Relaxed surfaces of KRbBiBCO6 (R-3m)

Miller indices refer to the conventional cell with roughly a = 5.5 Å, c = 37.9 Å. A slab's termination, or an adsorbate's site, needn't be the most stable one. Unless it was free, the lattice is the bulk crystal's, which may come from another functional.

A (0001) slab (2 B, 2 Bi, 2 C, 2 K, 12 O and 2 Rb atoms), relaxed in r2SCAN+rVV10:
22
Lattice="5.4454 0 0 -2.7227 4.7159 0 0 0 27.0168" pbc="T T F"
Rb 0 0 8.072
O -1.115 2.5 8.884
O 1.115 2.5 8.884
C 0 3.144 8.906
O 0 4.432 8.884
Bi 2.723 1.572 10.586
B 0 0 11.878
O 1.198 0.692 11.915
O 4.247 0.692 11.915
O 2.723 3.332 11.915
K 0 3.144 12.776
K 2.723 1.572 14.241
B 0 0 15.138
O 0 1.383 15.102
O -1.525 4.024 15.102
O 1.525 4.024 15.102
Bi 0 3.144 16.431
O 2.723 0.284 18.133
C 2.723 1.572 18.111
O 1.607 2.216 18.133
O 3.838 2.216 18.133
Rb 0 0 18.945

A (0001) slab (2 B, 2 Bi, 2 C, 2 K, 12 O and 2 Rb atoms), relaxed in r2SCAN+rVV10:
22
Lattice="5.4454 0 0 -2.7227 4.7159 0 0 0 27.0021" pbc="T T F"
K 0 0 8.156
O -1.194 2.455 8.827
O 1.194 2.455 8.827
O 0 4.523 8.827
B 0 3.144 8.878
Bi 2.723 1.572 10.119
C 0 0 11.844
O 1.116 0.644 11.856
O 4.33 0.644 11.856
O 2.723 3.427 11.856
Rb 0 3.144 12.783
Rb 2.723 1.572 14.219
O 0 1.288 15.146
O -1.607 4.072 15.146
O 1.607 4.072 15.146
C 0 0 15.158
Bi 0 3.144 16.883
B 2.723 1.572 18.124
O 2.723 0.193 18.175
O 1.529 2.261 18.175
O 3.917 2.261 18.175
K 0 0 18.846

A (0001) slab (4 B, 4 Bi, 4 C, 4 K, 24 O and 4 Rb atoms), relaxed in r2SCAN+rVV10 with the first 24 atoms held:
44
Lattice="5.4454 0 0 -2.7227 4.7159 0 0 0 39.5928" pbc="T T F"
K 0 3.144 12.771
K 2.723 1.572 14.245
B 0 0 15.139
O 0 1.383 15.097
O -1.525 4.024 15.097
O 1.525 4.024 15.097
Bi 0 3.144 16.425
C 2.723 1.572 18.136
O 2.723 0.283 18.151
O 1.606 2.217 18.151
O 3.839 2.217 18.151
Rb 0 0 19.067
Rb 0 3.144 20.526
O 1.606 0.927 21.442
O 3.839 0.927 21.442
O 2.723 2.861 21.442
C 2.723 1.572 21.457
Bi 0 0 23.168
O 0 1.761 24.496
B 0 3.144 24.454
O -1.198 3.836 24.496
O 1.198 3.836 24.496
K 2.723 1.572 25.347
K 0 0 26.821
Rb 0 0 8.072
O -1.115 2.5 8.884
O 1.115 2.5 8.884
C 0 3.144 8.906
O 0 4.432 8.884
Bi 2.723 1.572 10.586
B 0 0 11.878
O 1.198 0.692 11.915
O 4.247 0.692 11.915
O 2.723 3.332 11.915
O -1.198 2.452 27.678
O 1.198 2.452 27.678
B 0 3.144 27.715
O 0 4.527 27.678
Bi 2.723 1.572 29.007
C 0 0 30.687
O 1.115 0.644 30.709
O 4.33 0.644 30.709
O 2.723 3.428 30.709
Rb 0 3.144 31.521
